Relaxed point defects in Y2C3N6 (C2/m)

Each is one defect in a periodic cell, named by the atoms that it adds and removes. Nearby atoms may have rearranged, and its site needn't be the most stable one. Unless it was free, the lattice is the bulk crystal's, which may come from another functional.

One N vacancy (C18N35Y12, charge +1), loosely relaxed in r2SCAN:
65
Lattice="6.6266 -5.668 5.1671 6.6266 5.668 5.1671 -1.046 0 10.3861" pbc="T T T"
Y 1.737 0.004 3.03
N 4.106 -0.003 3.463
C 4.263 -0.003 4.7
C -0.509 -0.002 5.124
C 1.908 -1.888 5.677
C 1.909 1.89 5.678
N 4.31 -3.779 5.897
N 4.36 -0.003 5.903
N 4.317 3.779 5.895
N 6.679 -1.918 6.387
N -0.495 -0.003 6.356
N 6.68 1.911 6.385
N 2.035 -1.877 6.911
N 2.036 1.878 6.912
Y 4.495 -1.893 7.414
Y 4.492 1.888 7.413
Y 8.242 -1.895 8.106
Y 1.142 0.002 8.13
Y 8.249 1.891 8.107
N 10.741 -1.872 8.618
N 3.556 -0.001 8.645
N 10.738 1.869 8.619
N 6.068 -1.905 9.133
N 6.07 1.91 9.131
N 8.457 -3.77 9.635
N 8.403 0 9.621
N 8.456 3.772 9.634
C 10.853 -1.89 9.853
C 3.703 -0.002 9.88
C 10.848 1.887 9.855
C 6.109 -1.907 10.358
C 6.11 1.906 10.356
C 13.087 0.001 10.563
C 1.336 -1.853 10.842
C 8.497 -0.001 10.828
C 1.334 1.853 10.843
N 3.764 -3.776 11.085
N 3.805 -0.002 11.087
N 3.763 3.772 11.084
N 6.149 -1.911 11.583
N 6.151 1.904 11.581
N 1.439 -1.829 12.081
N 8.642 -0.002 12.065
N 1.437 1.831 12.082
Y 11.045 0.004 12.538
Y 3.974 -1.894 12.592
Y 3.97 1.885 12.59
Y 7.713 -1.895 13.308
Y 7.72 1.89 13.309
N 10.177 -1.871 13.806
N 10.178 1.869 13.807
N 12.736 -0.001 14.221
N 5.53 -1.905 14.324
N 5.531 1.908 14.322
N 7.889 -3.796 14.802
N 7.865 0 14.819
N 7.889 3.796 14.801
C 10.307 -1.884 15.041
C 10.308 1.881 15.042
C 5.581 -1.911 15.548
C 5.582 1.909 15.547
C 7.973 0 16.024
N 8.134 -0.001 17.259
Y 10.543 0.004 17.72
N 12.13 0.001 19.771

One N vacancy (C18N35Y12, charge -1), loosely relaxed in r2SCAN:
65
Lattice="6.6266 -5.668 5.1671 6.6266 5.668 5.1671 -1.046 0 10.3861" pbc="T T T"
N 0.039 0.022 1.247
Y 1.602 0.016 2.972
N 4.115 0.003 3.445
C 4.226 -0.007 4.686
C 6.623 -5.631 5.188
C 6.605 1.875 5.165
C 1.889 -1.873 5.672
C 1.904 1.89 5.675
N 4.321 -3.777 5.869
N 4.276 -0.009 5.902
N 4.317 3.761 5.913
N 6.677 -1.878 6.336
N -0.449 0.007 6.44
N 6.655 1.87 6.39
N 2.025 -1.875 6.909
N 2.034 1.871 6.913
Y 4.506 -1.941 7.387
Y 4.481 1.887 7.44
Y 8.257 -1.884 8.078
Y 8.25 1.917 8.098
Y 1.102 -0.006 8.192
N 10.716 -1.867 8.635
N 10.705 1.94 8.593
N 6.108 -1.923 9.066
N 3.615 -0.052 9.077
N 6.077 1.884 9.123
N 8.451 -3.762 9.633
N 8.413 0.014 9.603
N 8.423 3.795 9.63
C 10.852 1.921 9.826
C 10.853 -1.888 9.872
C 6.114 -1.864 10.291
C 3.695 -0.283 10.272
C 6.069 1.827 10.346
C 6.115 -5.652 10.382
C 1.33 -1.889 10.82
C 8.512 0.005 10.811
C 1.383 1.89 10.843
N 3.799 -3.827 11.077
N 3.803 3.806 11.098
N 6.148 -1.808 11.516
N 6.065 1.763 11.572
N 8.652 0 12.046
N 1.491 -1.835 12.053
N 1.508 1.876 12.083
Y 3.945 -1.826 12.463
Y 11.125 -0.003 12.579
Y 3.946 1.939 12.615
Y 7.701 -1.896 13.281
Y 7.691 1.88 13.294
N 10.186 -1.886 13.823
N 10.176 1.895 13.803
N 5.529 -1.892 14.268
N 12.677 0.023 14.323
N 5.51 1.884 14.325
N 7.896 -3.757 14.804
N 7.879 0.003 14.801
N 7.812 3.732 14.784
C 10.325 1.879 15.037
C 10.329 -1.875 15.057
C 5.58 -1.885 15.493
C 7.981 0.007 16.009
N 8.131 0.013 17.243
Y 10.623 0.032 17.78
N 12.163 0.05 19.517

One Y vacancy (C18N36Y11, charge -3), loosely relaxed in r2SCAN:
65
Lattice="6.6266 -5.668 5.1671 6.6266 5.668 5.1671 -1.046 0 10.3861" pbc="T T T"
N 4.332 -0.001 3.47
C 4.276 -0.001 4.692
C 6.616 -1.924 5.171
C 6.617 1.921 5.17
N 4.283 -3.739 5.889
N 4.234 -0.001 5.914
N 4.281 3.732 5.891
N 6.632 -1.873 6.395
N -0.411 -0.007 6.433
N 6.632 1.865 6.395
N 2.025 -1.898 6.97
N 2.023 1.896 6.971
Y 4.432 -1.876 7.398
Y 4.437 1.878 7.395
Y 8.243 -1.932 8.109
Y 1.091 -0.008 8.135
Y 8.24 1.927 8.117
N 10.738 -1.849 8.615
N 10.739 1.84 8.613
N 3.559 0.001 8.658
N 5.998 -1.846 9.144
N 5.996 1.847 9.144
N 8.406 -0.002 9.622
N 8.412 -3.518 9.714
N 8.414 3.514 9.712
C 10.847 -1.889 9.85
C 10.849 1.882 9.848
C 3.692 -0.002 9.889
C 6.075 -1.853 10.365
C 6.074 1.85 10.365
C 8.505 -0.001 10.829
C 8.507 -3.658 10.894
C 8.508 3.655 10.892
N 3.894 -3.796 11.062
N 3.788 -0.003 11.095
N 3.892 3.788 11.062
N 13.133 -0.003 11.452
N 6.142 -1.858 11.59
N 6.14 1.852 11.59
N 1.635 -2.138 12.028
N 1.634 2.131 12.033
N 8.645 -0.001 12.064
Y 11.143 0.001 12.545
Y 3.927 -1.885 12.614
Y 3.931 1.888 12.612
Y 7.734 -1.918 13.309
Y 7.736 1.918 13.303
N 10.166 -1.9 13.802
N 10.167 1.896 13.803
N 5.553 -1.97 14.335
N 5.554 1.972 14.335
N 12.431 -0.002 14.361
N 7.887 -3.782 14.796
N 7.873 0.004 14.812
N 7.888 3.784 14.792
C 10.364 -1.887 15.03
C 10.366 1.88 15.031
C 12.678 -0.004 15.537
C 8.045 -3.676 16.003
C 7.992 0.002 16.022
C 8.045 3.674 15.998
N 8.148 0 17.25
Y 10.668 -0.007 17.743
N 12.193 0.003 19.391
C 12.139 0 20.636

One Y vacancy (C18N36Y11, charge -2, atomic moments summing to 0.7 μB), loosely relaxed in r2SCAN:
65
Lattice="6.6266 -5.668 5.1671 6.6266 5.668 5.1671 -1.046 0 10.3861" pbc="T T T"
N 4.355 0.003 3.48
C 4.295 0.001 4.703
C 6.612 -1.948 5.169
C 6.611 1.95 5.17
N 4.297 -3.775 5.898
N 4.249 -0.001 5.925
N 4.281 3.76 5.9
N 6.509 5.629 6.291
N 6.628 -1.897 6.393
N -0.432 -0.007 6.443
N 6.626 1.892 6.394
N 2.033 -1.901 6.963
N 2.023 1.894 6.958
Y 4.443 -1.881 7.396
Y 4.446 1.878 7.401
Y 8.228 -1.93 8.1
Y 1.17 -0.012 8.137
Y 8.235 1.94 8.105
N 10.749 -1.827 8.624
N 10.747 1.826 8.623
N 3.58 0 8.658
N 6.001 -1.87 9.144
N 6.001 1.882 9.145
N 8.388 0.002 9.617
N 8.432 -3.53 9.696
N 8.438 3.53 9.701
C 10.847 -1.867 9.858
C 3.71 0 9.892
C 10.854 1.858 9.856
C 6.074 -1.874 10.366
C 6.074 1.882 10.366
C 1.426 -1.985 10.825
C 8.485 0.002 10.823
C 1.417 1.979 10.824
C 8.519 -3.663 10.877
C 8.527 3.659 10.882
N 3.888 -3.804 11.068
N 3.803 0 11.096
N 3.88 3.802 11.07
N 6.136 -1.879 11.591
N 6.137 1.883 11.592
N 1.639 -2.135 12.021
N 1.633 2.129 12.02
N 8.627 0.001 12.06
Y 3.923 -1.881 12.616
Y 11.068 -0.002 12.558
Y 3.93 1.884 12.615
Y 7.725 -1.916 13.313
Y 7.727 1.914 13.312
N 10.162 -1.89 13.811
N 10.167 1.882 13.809
N 5.547 -2.001 14.333
N 5.547 2.01 14.335
N 12.468 -0.006 14.359
N 7.881 -3.807 14.785
N 7.843 0.002 14.811
N 7.891 3.802 14.786
C 10.351 -1.878 15.039
C 10.358 1.872 15.037
C 12.686 -0.006 15.541
C 7.968 0.002 16.019
N 8.132 0.002 17.248
Y 10.593 0.007 17.714
N 12.212 -0.002 19.401
C 12.149 -0.019 20.639

One C vacancy (C17N36Y12, charge -4), loosely relaxed in r2SCAN:
65
Lattice="6.6266 -5.668 5.1671 6.6266 5.668 5.1671 -1.046 0 10.3861" pbc="T T T"
C 0.022 0 0.028
N 0.114 -0.001 1.244
Y 1.956 0.005 3.039
N 4.31 -3.836 5.891
N 4.312 3.84 5.892
N 4.483 0.003 6.174
N 6.782 -2.029 6.359
N 6.781 2.025 6.359
N -0.48 -0.002 6.451
N 1.949 -1.909 6.911
N 1.951 1.916 6.909
Y 4.464 -1.707 7.255
Y 4.468 1.712 7.26
Y 8.214 -1.892 8.12
Y 8.213 1.896 8.122
Y 1.09 0.006 8.154
N 10.671 -1.866 8.623
N 10.671 1.863 8.621
N 3.378 0.009 8.679
N 6.051 -1.803 9.123
N 6.054 1.81 9.127
N 8.365 -3.713 9.638
N 8.426 -0.001 9.642
N 8.367 3.716 9.639
C 10.824 -1.85 9.855
C 3.692 0.003 9.87
C 10.824 1.85 9.853
C 6.117 -1.835 10.346
C 6.117 1.836 10.35
C 8.461 -3.738 10.844
C 8.511 0.001 10.849
C 8.461 3.743 10.845
C 1.351 -1.938 10.852
N 3.988 -0.003 11.038
N 3.799 -3.814 11.105
N 3.795 3.807 11.106
N 6.193 -1.872 11.569
N 6.191 1.865 11.573
N 1.494 -1.986 12.077
N 8.648 0.003 12.081
N 1.496 1.982 12.077
Y 11.149 -0.002 12.599
Y 3.892 -1.747 12.687
Y 3.896 1.738 12.688
Y 7.72 -1.887 13.303
Y 7.724 1.899 13.306
N 3.009 -0.003 13.534
N 10.124 -1.804 13.838
N 10.125 1.811 13.837
N 5.581 -1.936 14.308
N 12.66 0.004 14.341
N 5.582 1.948 14.307
N 7.867 -3.767 14.812
N 7.827 0.005 14.848
N 7.873 3.779 14.812
C 10.292 -1.833 15.066
C 10.295 1.832 15.065
C 5.635 -1.965 15.533
C 5.635 1.968 15.533
C 12.715 0.001 15.554
C 7.976 -3.726 16.02
C 7.94 0.002 16.05
N 8.096 -0.001 17.284
Y 10.588 -0.001 17.768
N 12.147 0.001 19.516

One C vacancy (C17N36Y12, charge -3, atomic moments summing to 0.7 μB), loosely relaxed in r2SCAN:
65
Lattice="6.6266 -5.668 5.1671 6.6266 5.668 5.1671 -1.046 0 10.3861" pbc="T T T"
C 0.032 0.001 0.026
N 0.121 -0.001 1.243
Y 1.971 0.004 3.05
N 4.094 -0.001 3.192
N 4.33 -3.825 5.89
N 4.332 3.827 5.891
N 4.308 0.003 6.151
N 6.71 -1.935 6.369
N -0.475 -0.002 6.45
N 6.709 1.929 6.369
N 1.958 -1.927 6.914
N 1.958 1.936 6.914
Y 4.471 -1.802 7.313
Y 4.467 1.81 7.313
Y 8.207 -1.89 8.121
Y 1.089 0.003 8.148
Y 8.208 1.882 8.122
N 10.673 -1.86 8.624
N 3.425 0.003 8.61
N 10.672 1.859 8.623
N 6.038 -1.817 9.126
N 6.037 1.824 9.126
N 8.371 -3.697 9.642
N 8.415 0 9.647
N 8.372 3.703 9.642
C 3.683 0.001 9.822
C 10.835 -1.852 9.852
C 10.835 1.852 9.851
C 6.1 -5.667 10.385
C 6.106 -1.823 10.352
C 6.104 1.824 10.352
C 8.465 -3.719 10.848
C 8.466 3.727 10.847
C 1.354 -1.932 10.857
C 8.521 0.001 10.853
C 1.354 1.939 10.857
N 3.899 -0.001 11.005
N 3.803 -3.82 11.093
N 3.799 3.814 11.094
N 6.185 -1.831 11.573
N 6.182 1.824 11.573
N 1.479 -1.983 12.085
N 8.674 0.002 12.084
N 1.482 1.983 12.084
Y 11.164 0.003 12.6
Y 3.898 -1.742 12.683
Y 3.892 1.744 12.689
Y 7.727 -1.888 13.308
Y 7.73 1.889 13.309
N 10.16 -1.838 13.821
N 10.161 1.843 13.819
N 5.586 -1.944 14.311
N 12.682 0.004 14.338
N 5.589 1.956 14.311
N 7.89 -3.773 14.815
N 7.855 0.003 14.841
N 7.896 3.786 14.815
C 10.313 -1.847 15.055
C 10.316 1.845 15.054
C 5.615 -1.933 15.533
C 5.615 1.936 15.534
C 7.96 0.002 16.046
N 8.107 -0.001 17.279
Y 10.59 0.002 17.775
N 12.157 0.002 19.514

One interstitial N atom (C18N37Y12, charge +1), loosely relaxed in r2SCAN:
67
Lattice="6.6266 -5.668 5.1671 6.6266 5.668 5.1671 -1.046 0 10.3861" pbc="T T T"
Y 1.681 0.005 3.004
N 4.168 0.091 3.457
C 4.308 0.072 4.693
C 6.607 -1.892 5.163
C 1.963 -1.89 5.637
C 1.867 1.875 5.679
N 4.405 -3.831 5.902
N 4.407 0.048 5.901
N 4.253 3.777 5.891
N 6.715 2.066 6.323
N 6.717 5.492 6.324
N 6.665 -1.893 6.385
N -0.494 0.082 6.377
N 2.113 -1.892 6.868
N 2.012 1.863 6.914
Y 4.507 -1.886 7.408
Y 4.428 1.89 7.412
Y 8.21 -1.884 8.114
Y 1.136 -0.093 8.085
Y 8.311 1.88 8.157
N 10.557 -1.889 8.625
N 3.557 0.017 8.633
N 10.786 1.801 8.626
N 6.04 -1.888 9.138
N 6.078 1.913 9.089
N 8.393 -3.786 9.639
N 8.388 0.012 9.635
N 8.491 3.779 9.599
N 1.464 -1.891 9.709
C 10.719 -1.891 9.854
C 3.689 0.022 9.872
C 10.929 1.816 9.861
C 6.102 -5.636 10.321
C 6.104 1.858 10.321
C 6.087 -1.89 10.36
C 8.49 0.016 10.843
C 1.251 1.82 10.826
C 1.498 -1.889 10.917
N 3.685 3.777 11.046
N 3.778 -3.804 11.08
N 3.776 0.026 11.079
N 6.136 1.807 11.544
N 6.134 -1.892 11.585
N 8.636 0.022 12.077
N 1.438 1.86 12.055
N 1.534 -1.887 12.158
Y 3.926 1.981 12.536
Y 3.969 -1.893 12.594
Y 11.062 -0.015 12.585
Y 7.68 -1.893 13.301
Y 7.763 1.972 13.262
N 5.723 3.785 13.556
N 10.112 -1.892 13.776
N 10.187 1.872 13.801
N 5.503 -1.891 14.326
N 12.704 -0.021 14.257
N 5.543 2.537 14.293
N 5.538 5.033 14.292
N 7.725 -3.885 14.789
N 7.721 0.103 14.788
C 10.234 -1.891 15.007
C 10.318 1.867 15.04
C 5.644 5.205 15.55
C 5.645 2.361 15.551
C 7.876 0.067 15.991
N 8.066 0.027 17.22
Y 10.542 -0.085 17.7

One interstitial N atom (C18N37Y12, charge +3), loosely relaxed in r2SCAN:
67
Lattice="6.6266 -5.668 5.1671 6.6266 5.668 5.1671 -1.046 0 10.3861" pbc="T T T"
N 0.177 -0.157 1.178
Y 1.726 0.011 3.067
N 4.191 0.103 3.461
C 4.344 0.101 4.697
C -0.515 -0.002 5.19
C 6.674 5.124 5.246
C 6.669 2.41 5.254
C 1.99 -1.884 5.659
C 1.894 1.914 5.665
N 4.342 3.778 5.844
N 4.455 -3.871 5.904
N 4.451 0.092 5.904
N 6.666 -1.885 6.36
N -0.5 0.023 6.42
N 6.806 2.03 6.355
N 2.109 -1.885 6.892
N 2.056 1.908 6.9
Y 4.538 -1.902 7.377
Y 4.44 1.885 7.452
Y 1.222 0.007 8.038
Y 8.165 -1.878 8.086
Y 8.368 1.872 8.236
N 10.542 -1.88 8.596
N 3.573 0.009 8.613
N 10.821 1.788 8.627
N 6.033 -1.888 9.12
N 6.094 1.921 9.135
N 8.407 -3.751 9.629
N 8.398 -0.025 9.628
N 8.552 3.783 9.619
C 10.697 -1.884 9.826
C 3.7 -0.002 9.851
C 10.975 1.788 9.864
C 6.091 -1.89 10.344
C 6.111 1.894 10.365
C 8.517 -0.024 10.831
C 1.21 1.796 10.801
C 1.459 -1.89 10.876
N 3.659 3.778 11.042
N 3.78 -3.767 11.055
N 3.78 -0.009 11.057
N 6.146 -1.893 11.568
N 6.128 1.865 11.596
N 1.408 1.832 12.028
N 1.535 -1.887 12.111
N 8.682 -0.022 12.065
Y 3.844 1.903 12.444
Y 3.993 -1.9 12.59
Y 11.07 0.018 12.62
Y 7.861 1.883 13.212
Y 7.658 -1.882 13.292
N 5.336 3.761 13.746
N 10.122 -1.889 13.769
N 10.199 1.879 13.779
N 5.512 -1.882 14.303
N 12.723 -0.027 14.293
N 5.478 2.591 14.345
N 5.483 4.935 14.337
N 7.672 -3.908 14.765
N 7.682 0.13 14.766
N 7.946 3.775 14.834
C 10.231 -1.89 15
C 10.326 1.892 15.017
C 5.564 -1.884 15.524
C 7.844 0.098 15.97
N 8.04 0.063 17.196
Y 10.468 -0.003 17.61

One interstitial N atom (C18N37Y12, charge -1), loosely relaxed in r2SCAN:
67
Lattice="6.6266 -5.668 5.1671 6.6266 5.668 5.1671 -1.046 0 10.3861" pbc="T T T"
N 0.048 0.041 1.305
Y 1.638 0.024 2.964
N 4.171 0.051 3.444
C 4.309 0.04 4.675
C 6.613 -1.918 5.163
C 6.612 -5.485 5.251
C 1.891 -1.886 5.634
C 1.853 1.862 5.692
N 4.297 -3.777 5.885
N 4.403 0.022 5.887
N 4.289 3.783 5.906
N 6.708 2.068 6.319
N 6.658 -1.93 6.387
N -0.48 0.063 6.406
N 2.064 -1.877 6.861
N 1.988 1.842 6.924
Y 4.464 -1.896 7.411
Y 4.43 1.879 7.387
Y 8.241 -1.901 8.116
Y 8.283 1.871 8.11
Y 0.962 -0.145 8.204
N 10.599 -1.899 8.642
N 3.507 -0.021 8.616
N 10.69 1.863 8.61
N 6.067 1.763 9.002
N 6.044 -1.883 9.137
N 8.386 -3.79 9.648
N 8.429 -0.013 9.626
N 8.395 3.772 9.596
C 10.827 1.88 9.844
C 10.776 -1.892 9.867
C 3.645 -0.036 9.852
C 6.119 1.584 10.227
C 6.092 -5.642 10.354
C 6.093 -1.909 10.36
C 8.53 -0.028 10.835
C 1.448 -1.892 10.926
C 1.383 1.894 10.867
N 3.762 3.793 11.035
N 3.777 -3.841 11.094
N 3.736 -0.049 11.06
N 6.19 1.416 11.425
N 6.142 -1.937 11.584
N 8.667 -0.032 12.067
N 1.52 1.903 12.104
N 1.52 -1.883 12.166
Y 4.059 1.968 12.518
Y 3.958 -1.921 12.591
Y 11.102 0.009 12.579
Y 7.661 1.967 13.215
Y 7.714 -1.903 13.31
N 5.776 3.406 13.26
N 10.165 -1.894 13.766
N 10.177 1.89 13.814
N 5.521 -1.9 14.325
N 12.674 -0.009 14.298
N 5.542 2.416 14.276
N 5.49 -5.347 14.432
N 7.918 -3.782 14.826
N 7.771 0.068 14.793
N 8.026 3.755 14.889
C 10.297 -1.885 14.999
C 10.309 1.857 15.053
C 5.644 2.34 15.529
C 7.909 0.028 15.998
N 8.081 -0.018 17.23
Y 10.665 -0.138 17.836

One interstitial N atom (C18N37Y12, charge -3), loosely relaxed in r2SCAN:
67
Lattice="6.6266 -5.668 5.1671 6.6266 5.668 5.1671 -1.046 0 10.3861" pbc="T T T"
N 0.008 -0.072 1.242
Y 1.596 -0.001 2.948
N 4.006 0.043 3.466
C 4.17 0.042 4.696
C 6.591 -1.787 5.177
C 6.592 5.56 5.179
C 1.912 -1.881 5.687
C 1.829 1.887 5.67
N 4.314 -3.784 5.924
N 4.292 0.031 5.902
N 4.291 3.738 5.9
N 6.709 1.882 6.343
N 6.633 -1.827 6.407
N -0.401 -0.002 6.432
N 2.028 -1.896 6.925
N 1.97 1.886 6.897
Y 4.426 -1.796 7.495
Y 4.452 1.891 7.572
Y 8.23 -1.898 8.115
Y 8.341 1.893 8.073
Y 1.169 -0.01 8.192
N 10.634 -1.938 8.631
N 10.738 1.887 8.639
N 3.5 0.04 8.655
N 6.307 1.883 9.088
N 6.066 -1.848 9.15
N 8.352 -3.78 9.627
N 8.467 -0.03 9.646
N 8.463 3.804 9.648
C 10.797 -1.939 9.861
C 3.673 0.512 9.929
C 10.861 1.885 9.878
C 3.673 3.263 9.93
N 3.82 1.887 10.169
C 6.286 1.882 10.315
C 6.132 -1.861 10.377
C 6.13 5.639 10.382
C 1.356 -1.899 10.873
C 8.542 -0.013 10.851
N 3.775 -0.19 11.043
N 3.808 -3.783 11.113
N 6.301 1.881 11.536
N 6.228 -1.893 11.594
N 1.488 -1.877 12.108
N 8.657 0.002 12.089
N 1.388 1.887 12.071
Y 3.939 1.888 12.416
Y 3.956 -1.786 12.533
Y 11.061 -0.104 12.661
Y 7.721 1.892 13.322
Y 7.795 -1.886 13.358
N 10.127 -1.933 13.823
N 10.18 1.886 13.841
N 5.519 -1.752 14.342
N 12.692 -0.037 14.322
N 5.536 1.887 14.277
N 7.623 -3.778 14.82
N 7.874 0.038 14.839
N 7.873 3.736 14.839
C 10.326 1.885 15.075
C 5.589 1.885 15.506
C 7.791 -3.779 16.017
C 7.981 0.006 16.04
N 10.403 -1.706 16.213
N 8.111 -0.017 17.276
Y 10.584 -0.114 17.7
N 12.147 -0.139 19.511

One interstitial N atom (C18N37Y12, charge +2, atomic moments summing to 0.7 μB), loosely relaxed in r2SCAN:
67
Lattice="6.6266 -5.668 5.1671 6.6266 5.668 5.1671 -1.046 0 10.3861" pbc="T T T"
N 0.123 -0.161 1.168
Y 1.707 0.014 3.033
N 4.175 0.098 3.46
C 4.318 0.084 4.696
C 6.608 -1.889 5.153
C 6.674 2.383 5.206
C 6.675 5.17 5.204
C 1.967 -1.888 5.655
C 1.88 1.896 5.669
N 4.417 -3.848 5.903
N 4.417 0.067 5.904
N 4.293 3.777 5.865
N 6.751 2.043 6.336
N 6.667 -1.891 6.376
N -0.494 0.065 6.399
N 2.092 -1.889 6.888
N 2.034 1.892 6.904
Y 4.523 -1.893 7.395
Y 4.432 1.891 7.434
Y 8.185 -1.89 8.1
Y 1.187 -0.011 8.059
Y 8.337 1.88 8.197
N 10.552 -1.888 8.606
N 3.566 0.019 8.624
N 10.799 1.791 8.626
N 6.037 -1.887 9.132
N 6.087 1.921 9.109
N 8.399 -3.771 9.631
N 8.395 -0.005 9.63
N 8.522 3.78 9.616
C 10.715 -1.89 9.835
C 3.693 0.012 9.863
C 10.943 1.803 9.863
C 6.109 -5.649 10.339
C 6.108 1.87 10.34
C 6.087 -1.89 10.355
C 8.505 -0.007 10.835
C 1.235 1.81 10.816
C 1.477 -1.888 10.886
N 3.687 3.778 11.047
N 3.776 -3.787 11.069
N 3.773 0.009 11.07
N 6.136 -1.892 11.579
N 6.133 1.82 11.567
N 1.43 1.844 12.043
N 1.531 -1.887 12.127
N 8.66 -0.006 12.069
Y 3.878 1.932 12.484
Y 3.976 -1.893 12.594
Y 11.061 -0.002 12.604
Y 7.819 1.902 13.227
Y 7.666 -1.889 13.304
N 5.552 3.776 13.66
N 10.115 -1.89 13.775
N 10.192 1.871 13.791
N 5.504 -1.887 14.318
N 12.714 -0.029 14.275
N 5.535 2.559 14.317
N 5.534 4.993 14.315
N 7.702 -3.891 14.78
N 7.704 0.113 14.779
N 8.027 3.778 14.844
C 10.24 -1.89 15.006
C 10.32 1.877 15.03
C 7.864 0.081 15.982
N 8.059 0.047 17.209
Y 10.506 -0.04 17.646

One interstitial N atom (C18N37Y12, charge -2, atomic moments summing to 0.8 μB), loosely relaxed in r2SCAN:
67
Lattice="6.6266 -5.668 5.1671 6.6266 5.668 5.1671 -1.046 0 10.3861" pbc="T T T"
N 0.011 -0.068 1.238
Y 1.605 -0.001 2.951
N 4.029 0.043 3.463
C 4.188 0.038 4.695
C 6.588 -1.793 5.177
C 6.588 5.567 5.177
C 1.913 -1.876 5.684
C 1.848 1.888 5.684
N 4.319 -3.783 5.921
N 4.3 0.028 5.901
N 4.299 3.743 5.9
N 6.71 1.885 6.346
N 6.635 -1.831 6.405
N -0.426 -0.004 6.432
N 2.028 -1.889 6.923
N 1.989 1.886 6.915
Y 4.437 -1.819 7.482
Y 4.492 1.887 7.504
Y 8.233 -1.896 8.118
Y 8.341 1.894 8.081
Y 1.14 -0.007 8.188
N 10.655 -1.938 8.629
N 10.746 1.887 8.637
N 3.518 0.035 8.672
N 6.292 1.881 9.087
N 6.066 -1.861 9.152
N 8.372 -3.779 9.642
N 8.472 -0.028 9.644
N 8.467 3.804 9.645
C 10.814 -1.935 9.861
C 3.664 0.508 9.93
C 10.869 1.886 9.877
C 3.663 3.265 9.928
N 3.78 1.887 10.069
C 6.266 1.88 10.314
C 6.123 -1.872 10.378
C 6.122 5.646 10.379
C 1.355 -1.899 10.872
C 8.544 -0.017 10.851
N 3.801 -3.783 11.105
N 3.759 -0.13 11.069
N 6.253 1.878 11.536
N 6.2 -1.896 11.598
N 1.495 -1.88 12.107
N 8.657 -0.005 12.09
N 1.405 1.887 12.078
Y 3.951 -1.816 12.547
Y 3.95 1.886 12.5
Y 11.071 -0.078 12.647
Y 7.728 1.893 13.311
Y 7.765 -1.89 13.351
N 10.143 -1.929 13.838
N 10.179 1.886 13.832
N 5.508 -1.759 14.341
N 12.693 -0.026 14.32
N 5.535 1.889 14.281
N 7.617 -3.778 14.829
N 7.874 0.034 14.835
N 7.872 3.742 14.836
C 10.322 1.885 15.066
C 5.592 1.887 15.51
C 7.795 -3.78 16.026
C 7.981 0.006 16.037
N 10.386 -1.765 16.235
N 8.118 -0.015 17.273
Y 10.583 -0.082 17.715
N 12.133 -0.13 19.508

One interstitial Y atom (C18N36Y13, charge +3), loosely relaxed in r2SCAN:
67
Lattice="6.6266 -5.668 5.1671 6.6266 5.668 5.1671 -1.046 0 10.3861" pbc="T T T"
Y 1.68 -0.092 3.07
N 4.08 0.012 3.452
C 4.194 0.002 4.692
C 6.625 1.887 5.192
Y 6.778 -3.781 5.451
C 1.901 -1.946 5.689
C 1.885 1.888 5.661
N 4.5 -3.785 5.911
N 4.277 -0.024 5.899
N 4.276 3.795 5.901
N 6.714 -1.589 6.381
N -0.497 -0.027 6.401
N 6.638 1.883 6.414
N 6.716 5.358 6.376
N 2.05 -1.928 6.922
N 2.013 1.888 6.899
Y 4.478 1.888 7.406
Y 4.414 -1.821 7.506
Y 1.15 -0.056 8.043
Y 8.19 1.884 8.105
Y 8.309 -1.8 8.238
N 10.706 -1.906 8.62
N 3.532 0.025 8.658
N 10.737 1.887 8.653
N 6.081 -1.908 9.118
N 6.031 1.89 9.158
N 8.431 -3.78 9.619
N 8.432 0.068 9.653
N 8.431 3.709 9.652
C 10.82 -1.898 9.861
C 3.671 0.044 9.892
C 10.867 1.885 9.867
C 6.104 -5.662 10.343
C 6.104 -1.9 10.347
C 6.102 1.886 10.381
C 1.495 1.891 10.834
C 1.386 -1.887 10.874
C 8.528 0.054 10.858
N 3.798 -3.783 11.095
N 3.746 0.069 11.099
N 3.745 3.701 11.1
N 6.13 -1.873 11.572
N 6.174 1.882 11.608
N 1.523 -1.912 12.111
N 8.679 0.035 12.09
N 1.293 1.888 12.055
Y 3.921 -1.845 12.519
Y 11.045 -0.073 12.672
Y 4.042 1.891 12.65
Y 7.773 -1.84 13.216
Y 7.725 1.889 13.354
N 10.158 -1.919 13.825
N 10.185 1.886 13.818
N 12.708 0.019 14.282
N 5.506 -1.761 14.355
N 5.565 1.891 14.353
N 7.925 -3.777 14.791
N 7.901 -0.043 14.835
N 7.901 3.821 14.836
C 10.298 -1.941 15.059
C 10.33 1.885 15.054
C 5.579 -1.441 15.544
C 5.582 5.214 15.539
C 8.013 -0.005 16.041
N 8.151 0.018 17.277
Y 10.545 -0.052 17.686
N 12.136 -0.126 19.518
